Relaxed surfaces of Zr2HfSnO8 (P2)

Miller indices refer to the conventional cell with roughly a = 4.9 Å, b = 5.7 Å, c = 5.2 Å, beta = 90.7°. A slab's termination, or an adsorbate's site, needn't be the most stable one. Unless it was free, the lattice is the bulk crystal's, which may come from another functional.

A (11-1) slab (3 Hf, 24 O, 3 Sn and 6 Zr atoms), relaxed in r2SCAN with the first 22 atoms held:
36
Lattice="7.214 0 0 -3.4036 6.7393 0 0 0 23.5129" pbc="T T F"
O 0.495 1.29 6.314
O 3.248 1.132 6.545
O 2.098 5.804 6.655
O -1.811 5.354 7.137
Hf 1.864 2.379 7.28
Zr 0.251 6.097 7.264
O 0.265 3.816 7.409
Zr 3.706 6.606 7.489
Sn -1.682 3.384 7.778
O 3.519 3.483 8.106
O 5.729 1.456 8.36
O 1.43 1.168 8.765
O 0.511 6.219 9.276
O 3.3 6.041 9.562
O -1.609 3.933 9.738
Hf 5.309 0.794 10.295
O 1.609 3.563 10.332
Zr 3.607 4.173 10.3
O 3.699 1.979 10.64
Sn 1.702 1.469 10.716
Zr 0 4.804 10.694
O -0.296 1.625 11.207
O -1.441 6.306 11.408
O 1.479 6.079 11.717
O 3.922 4.365 12.265
O -0.488 4.13 12.578
O 1.773 2.014 12.831
Zr -0.223 2.231 13.196
Hf -1.813 5.677 13.446
O 5.041 1.634 13.529
Sn 1.67 6.27 13.715
O 7.105 0.118 13.825
Zr 3.441 3.174 13.762
O -0.217 6.434 14.305
O 1.988 4.408 14.367
O 4.888 4.175 14.663

A (11-1) slab with H2O added as an adsorbate (2 H, 3 Hf, 25 O, 3 Sn and 6 Zr atoms), relaxed in r2SCAN with the first 22 atoms held:
39
Lattice="7.214 0 0 -3.4036 6.7393 0 0 0 23.5129" pbc="T T F"
O 4.878 4.185 6.352
O 1.98 4.405 6.64
O -0.228 6.433 6.712
O 7.1 0.119 7.191
Zr 3.436 3.175 7.247
Sn 1.664 6.271 7.286
O 5.039 1.638 7.467
Hf -1.82 5.678 7.576
Zr -0.226 2.23 7.817
O 1.772 2.009 8.184
O -0.499 4.127 8.439
O 3.911 4.365 8.746
O 1.46 6.078 9.276
O -1.46 6.301 9.633
O -0.296 1.625 9.806
Sn 1.702 1.469 10.297
Zr 0 4.804 10.319
O 3.699 1.979 10.373
Hf 5.309 0.794 10.718
O 1.609 3.563 10.681
Zr 3.607 4.173 10.713
O -1.609 3.933 11.275
O 3.264 6.014 11.462
O 0.475 6.235 11.737
O 1.434 1.171 12.257
O 5.752 1.463 12.603
O 3.489 3.493 12.909
Sn -1.701 3.386 13.295
Zr 3.693 6.611 13.488
O 0.293 3.866 13.567
Hf 1.84 2.431 13.699
Zr 0.22 6.102 13.723
O -1.821 5.401 13.834
O 2.075 5.888 14.368
O 3.234 1.167 14.515
O 0.434 1.344 14.703
H 4.555 1.878 15.102
O 5.34 2.516 15.223
H 6.197 1.984 15.254

A (11-1) slab with H2O added as an adsorbate (2 H, 3 Hf, 25 O, 3 Sn and 6 Zr atoms), relaxed in r2SCAN with the first 22 atoms held:
39
Lattice="7.214 0 0 -3.4036 6.7393 0 0 0 23.5129" pbc="T T F"
O 0.495 1.29 6.314
O 3.248 1.132 6.545
O 2.098 5.804 6.655
O -1.811 5.354 7.137
Hf 1.864 2.379 7.28
Zr 0.251 6.097 7.264
O 0.265 3.816 7.409
Zr 3.706 6.606 7.489
Sn -1.682 3.384 7.778
O 3.519 3.483 8.106
O 5.729 1.456 8.36
O 1.43 1.168 8.765
O 0.511 6.219 9.276
O 3.3 6.041 9.562
O -1.609 3.933 9.738
Hf 5.309 0.794 10.295
O 1.609 3.563 10.332
Zr 3.607 4.173 10.3
O 3.699 1.979 10.64
Sn 1.702 1.469 10.716
Zr 0 4.804 10.694
O -0.296 1.625 11.207
O -1.437 6.316 11.412
O 1.471 6.083 11.728
O 3.908 4.362 12.284
O -0.518 4.123 12.565
O 1.799 2.049 12.867
Zr -0.205 2.219 13.278
Hf -1.808 5.688 13.421
O 5.006 1.656 13.59
Sn 1.673 6.3 13.715
O 7.099 0.11 13.779
Zr 3.452 3.174 13.767
O -0.215 6.385 14.324
O 2.032 4.475 14.463
O 4.879 4.221 14.708
H 0.739 3.809 15.136
O -0.01 3.138 15.265
H -0.875 3.641 15.331

A (11-1) slab with H2O added as an adsorbate (2 H, 3 Hf, 25 O, 3 Sn and 6 Zr atoms), relaxed in r2SCAN with the first 22 atoms held:
39
Lattice="7.214 0 0 -3.4036 6.7393 0 0 0 23.5129" pbc="T T F"
O 0.495 1.29 6.314
O 3.248 1.132 6.545
O 2.098 5.804 6.655
O -1.811 5.354 7.137
Hf 1.864 2.379 7.28
Zr 0.251 6.097 7.264
O 0.265 3.816 7.409
Zr 3.706 6.606 7.489
Sn -1.682 3.384 7.778
O 3.519 3.483 8.106
O 5.729 1.456 8.36
O 1.43 1.168 8.765
O 0.511 6.219 9.276
O 3.3 6.041 9.562
O -1.609 3.933 9.738
Hf 5.309 0.794 10.295
O 1.609 3.563 10.332
Zr 3.607 4.173 10.3
O 3.699 1.979 10.64
Sn 1.702 1.469 10.716
Zr 0 4.804 10.694
O -0.296 1.625 11.207
O -1.447 6.298 11.396
O 1.459 6.082 11.713
O 3.894 4.342 12.283
O -0.471 4.136 12.593
O 1.767 2.045 12.796
Zr -0.214 2.232 13.198
Hf -1.955 5.549 13.349
O 5.041 1.605 13.527
Sn 1.706 6.29 13.675
O 7.129 0.116 13.799
Zr 3.336 3.098 13.984
O -0.255 6.369 14.328
O 1.954 4.493 14.401
O 4.871 4.153 14.684
H 2.987 0.445 14.913
O 2.779 1.842 15.529
H 2.814 1.955 16.479

A (11-1) slab with H2O added as an adsorbate (2 H, 3 Hf, 25 O, 3 Sn and 6 Zr atoms), relaxed in r2SCAN with the first 22 atoms held:
39
Lattice="7.214 0 0 -3.4036 6.7393 0 0 0 23.5129" pbc="T T F"
O 4.878 4.185 6.352
O 1.98 4.405 6.64
O -0.228 6.433 6.712
O 7.1 0.119 7.191
Zr 3.436 3.175 7.247
Sn 1.664 6.271 7.286
O 5.039 1.638 7.467
Hf -1.82 5.678 7.576
Zr -0.226 2.23 7.817
O 1.772 2.009 8.184
O -0.499 4.127 8.439
O 3.911 4.365 8.746
O 1.46 6.078 9.276
O -1.46 6.301 9.633
O -0.296 1.625 9.806
Sn 1.702 1.469 10.297
Zr 0 4.804 10.319
O 3.699 1.979 10.373
Hf 5.309 0.794 10.718
O 1.609 3.563 10.681
Zr 3.607 4.173 10.713
O -1.609 3.933 11.275
O 3.256 6.015 11.458
O 0.483 6.223 11.728
O 1.414 1.188 12.264
O 5.723 1.447 12.66
O 3.526 3.451 12.896
Sn -1.685 3.381 13.229
Zr 3.75 6.666 13.491
O 0.253 3.814 13.616
Zr 0.242 6.059 13.715
Hf 1.918 2.392 13.857
O -1.82 5.361 13.86
O 2.123 5.823 14.388
O 3.245 1.043 14.495
O 0.49 1.291 14.74
H 2.348 4.636 15.245
O 2.46 3.673 15.607
H 1.999 3.583 16.445

A (11-1) slab with NH3 added as an adsorbate (3 H, 3 Hf, 1 N, 24 O, 3 Sn and 6 Zr atoms), relaxed in r2SCAN with the first 22 atoms held:
40
Lattice="7.214 0 0 -3.4036 6.7393 0 0 0 23.5129" pbc="T T F"
O 4.878 4.185 6.352
O 1.98 4.405 6.64
O -0.228 6.433 6.712
O 7.1 0.119 7.191
Zr 3.436 3.175 7.247
Sn 1.664 6.271 7.286
O 5.039 1.638 7.467
Hf -1.82 5.678 7.576
Zr -0.226 2.23 7.817
O 1.772 2.009 8.184
O -0.499 4.127 8.439
O 3.911 4.365 8.746
O 1.46 6.078 9.276
O -1.46 6.301 9.633
O -0.296 1.625 9.806
Sn 1.702 1.469 10.297
Zr 0 4.804 10.319
O 3.699 1.979 10.373
Hf 5.309 0.794 10.718
O 1.609 3.563 10.681
Zr 3.607 4.173 10.713
O -1.609 3.933 11.275
O 3.256 6.014 11.466
O 0.473 6.239 11.729
O 1.412 1.16 12.242
O 5.735 1.458 12.626
O 3.488 3.496 12.901
Sn -1.702 3.386 13.304
Zr 3.691 6.619 13.499
O 0.301 3.869 13.563
Hf 1.839 2.424 13.67
Zr 0.228 6.108 13.717
O -1.819 5.406 13.854
O 2.078 5.892 14.401
O 3.194 1.145 14.5
O 0.47 1.331 14.703
H 4.543 1.975 15.312
N 5.345 2.631 15.338
H -0.981 2.113 15.455
H 5.225 3.341 16.049

A (11-1) slab with NH3 added as an adsorbate (3 H, 3 Hf, 1 N, 24 O, 3 Sn and 6 Zr atoms), relaxed in r2SCAN with the first 22 atoms held:
40
Lattice="7.214 0 0 -3.4036 6.7393 0 0 0 23.5129" pbc="T T F"
O 0.495 1.29 6.314
O 3.248 1.132 6.545
O 2.098 5.804 6.655
O -1.811 5.354 7.137
Hf 1.864 2.379 7.28
Zr 0.251 6.097 7.264
O 0.265 3.816 7.409
Zr 3.706 6.606 7.489
Sn -1.682 3.384 7.778
O 3.519 3.483 8.106
O 5.729 1.456 8.36
O 1.43 1.168 8.765
O 0.511 6.219 9.276
O 3.3 6.041 9.562
O -1.609 3.933 9.738
Hf 5.309 0.794 10.295
O 1.609 3.563 10.332
Zr 3.607 4.173 10.3
O 3.699 1.979 10.64
Sn 1.702 1.469 10.716
Zr 0 4.804 10.694
O -0.296 1.625 11.207
O -1.424 6.315 11.419
O 1.474 6.081 11.724
O 3.939 4.379 12.266
O -0.492 4.131 12.594
O 1.8 2.04 12.853
Zr -0.197 2.233 13.281
Hf -1.804 5.689 13.439
O 5.015 1.659 13.58
Zr 3.448 3.187 13.736
Sn 1.672 6.303 13.709
O 7.107 0.119 13.798
O -0.211 6.403 14.349
O 2.043 4.473 14.418
O 4.848 4.234 14.707
N -0.027 2.938 15.501
H 0.726 3.637 15.495
H -0.919 3.445 15.6
H 0.098 2.292 16.269

A (11-1) slab with NH3 added as an adsorbate (3 H, 3 Hf, 1 N, 24 O, 3 Sn and 6 Zr atoms), relaxed in r2SCAN with the first 22 atoms held:
40
Lattice="7.214 0 0 -3.4036 6.7393 0 0 0 23.5129" pbc="T T F"
O 4.878 4.185 6.352
O 1.98 4.405 6.64
O -0.228 6.433 6.712
O 7.1 0.119 7.191
Zr 3.436 3.175 7.247
Sn 1.664 6.271 7.286
O 5.039 1.638 7.467
Hf -1.82 5.678 7.576
Zr -0.226 2.23 7.817
O 1.772 2.009 8.184
O -0.499 4.127 8.439
O 3.911 4.365 8.746
O 1.46 6.078 9.276
O -1.46 6.301 9.633
O -0.296 1.625 9.806
Sn 1.702 1.469 10.297
Zr 0 4.804 10.319
O 3.699 1.979 10.373
Hf 5.309 0.794 10.718
O 1.609 3.563 10.681
Zr 3.607 4.173 10.713
O -1.609 3.933 11.275
O 3.255 6.011 11.455
O 0.486 6.22 11.73
O 1.422 1.17 12.261
O 5.726 1.452 12.65
O 3.527 3.46 12.921
Sn -1.676 3.381 13.225
Zr 3.734 6.637 13.496
O 0.262 3.815 13.627
Zr 0.253 6.076 13.724
Hf 1.9 2.392 13.838
O -1.818 5.346 13.894
O 2.112 5.844 14.374
O 3.252 1.067 14.51
O 0.476 1.28 14.732
H 2.332 4.487 15.683
N 2.262 3.485 15.89
H 3.092 3.163 16.371
H 1.47 3.319 16.499

A (11-1) slab with NH3 added as an adsorbate (3 H, 3 Hf, 1 N, 24 O, 3 Sn and 6 Zr atoms), relaxed in r2SCAN with the first 22 atoms held:
40
Lattice="7.214 0 0 -3.4036 6.7393 0 0 0 23.5129" pbc="T T F"
O 4.878 4.185 6.352
O 1.98 4.405 6.64
O -0.228 6.433 6.712
O 7.1 0.119 7.191
Zr 3.436 3.175 7.247
Sn 1.664 6.271 7.286
O 5.039 1.638 7.467
Hf -1.82 5.678 7.576
Zr -0.226 2.23 7.817
O 1.772 2.009 8.184
O -0.499 4.127 8.439
O 3.911 4.365 8.746
O 1.46 6.078 9.276
O -1.46 6.301 9.633
O -0.296 1.625 9.806
Sn 1.702 1.469 10.297
Zr 0 4.804 10.319
O 3.699 1.979 10.373
Hf 5.309 0.794 10.718
O 1.609 3.563 10.681
Zr 3.607 4.173 10.713
O -1.609 3.933 11.275
O 3.276 6.02 11.451
O 0.499 6.19 11.763
O 1.414 1.167 12.243
O 5.756 1.458 12.651
O 3.517 3.478 12.892
Sn -1.682 3.382 13.218
Zr 3.721 6.608 13.499
Hf 1.875 2.381 13.708
O 0.262 3.784 13.652
O -1.831 5.342 13.841
Zr 0.265 6.083 13.847
O 2.148 5.797 14.376
O 3.306 1.187 14.455
O 0.565 1.245 14.735
N -0.21 5.668 16.184
H -1.077 6.168 16.35
H -0.327 4.704 16.472
H 0.514 6.088 16.753

A (11-1) slab (3 Hf, 24 O, 3 Sn and 6 Zr atoms), relaxed in HSE06+D4 with the first 22 atoms held:
36
Lattice="7.214 0 0 -3.4036 6.7393 0 0 0 23.5129" pbc="T T F"
O 4.878 4.185 6.352
O 1.98 4.405 6.64
O -0.228 6.433 6.712
O 7.1 0.119 7.191
Zr 3.436 3.175 7.247
Sn 1.664 6.271 7.286
O 5.039 1.638 7.467
Hf -1.82 5.678 7.576
Zr -0.226 2.23 7.817
O 1.772 2.009 8.184
O -0.499 4.127 8.439
O 3.911 4.365 8.746
O 1.46 6.078 9.276
O -1.46 6.301 9.633
O -0.296 1.625 9.806
Sn 1.702 1.469 10.297
Zr 0 4.804 10.319
O 3.699 1.979 10.373
Hf 5.309 0.794 10.718
O 1.609 3.563 10.681
Zr 3.607 4.173 10.713
O -1.609 3.933 11.275
O 3.254 6.004 11.455
O 0.481 6.209 11.729
O 1.403 1.154 12.227
O 5.734 1.453 12.64
O 3.522 3.46 12.89
Sn -1.688 3.375 13.212
Zr 3.696 6.599 13.504
O 0.249 3.803 13.595
Hf 1.852 2.361 13.708
Zr 0.236 6.074 13.727
O -1.824 5.341 13.843
O 2.085 5.804 14.313
O 3.229 1.103 14.429
O 0.486 1.275 14.671

A (11-1) slab with H2O added as an adsorbate (2 H, 3 Hf, 25 O, 3 Sn and 6 Zr atoms), relaxed in HSE06+D4 with the first 22 atoms held:
39
Lattice="7.214 0 0 -3.4036 6.7393 0 0 0 23.5129" pbc="T T F"
O 4.878 4.185 6.352
O 1.98 4.405 6.64
O -0.228 6.433 6.712
O 7.1 0.119 7.191
Zr 3.436 3.175 7.247
Sn 1.664 6.271 7.286
O 5.039 1.638 7.467
Hf -1.82 5.678 7.576
Zr -0.226 2.23 7.817
O 1.772 2.009 8.184
O -0.499 4.127 8.439
O 3.911 4.365 8.746
O 1.46 6.078 9.276
O -1.46 6.301 9.633
O -0.296 1.625 9.806
Sn 1.702 1.469 10.297
Zr 0 4.804 10.319
O 3.699 1.979 10.373
Hf 5.309 0.794 10.718
O 1.609 3.563 10.681
Zr 3.607 4.173 10.713
O -1.609 3.933 11.275
O 3.263 6.007 11.455
O 0.477 6.226 11.727
O 1.427 1.168 12.242
O 5.768 1.467 12.587
O 3.496 3.484 12.885
Sn -1.698 3.387 13.272
Zr 3.697 6.615 13.461
O 0.29 3.864 13.552
Hf 1.842 2.426 13.677
Zr 0.221 6.089 13.701
O -1.82 5.401 13.8
O 2.077 5.893 14.32
O 3.236 1.152 14.473
O 0.434 1.341 14.671
H 4.558 1.869 15.063
H 6.196 1.98 15.22
O 5.339 2.505 15.184

A (11-1) slab with NH3 added as an adsorbate (3 H, 3 Hf, 1 N, 24 O, 3 Sn and 6 Zr atoms), relaxed in HSE06+D4 with the first 22 atoms held:
40
Lattice="7.214 0 0 -3.4036 6.7393 0 0 0 23.5129" pbc="T T F"
O 4.878 4.185 6.352
O 1.98 4.405 6.64
O -0.228 6.433 6.712
O 7.1 0.119 7.191
Zr 3.436 3.175 7.247
Sn 1.664 6.271 7.286
O 5.039 1.638 7.467
Hf -1.82 5.678 7.576
Zr -0.226 2.23 7.817
O 1.772 2.009 8.184
O -0.499 4.127 8.439
O 3.911 4.365 8.746
O 1.46 6.078 9.276
O -1.46 6.301 9.633
O -0.296 1.625 9.806
Sn 1.702 1.469 10.297
Zr 0 4.804 10.319
O 3.699 1.979 10.373
Hf 5.309 0.794 10.718
O 1.609 3.563 10.681
Zr 3.607 4.173 10.713
O -1.609 3.933 11.275
O 3.254 6.006 11.459
O 0.474 6.23 11.72
O 1.405 1.157 12.226
O 5.751 1.463 12.608
O 3.493 3.487 12.878
Sn -1.7 3.387 13.279
O 0.298 3.869 13.547
Zr 3.694 6.624 13.471
Hf 1.839 2.421 13.647
Zr 0.227 6.096 13.695
O -1.82 5.406 13.819
O 2.078 5.901 14.353
O 3.194 1.131 14.459
O 0.471 1.328 14.672
H 4.54 1.961 15.256
N 5.343 2.614 15.292
H -0.984 2.093 15.401
H 5.225 3.312 16.013
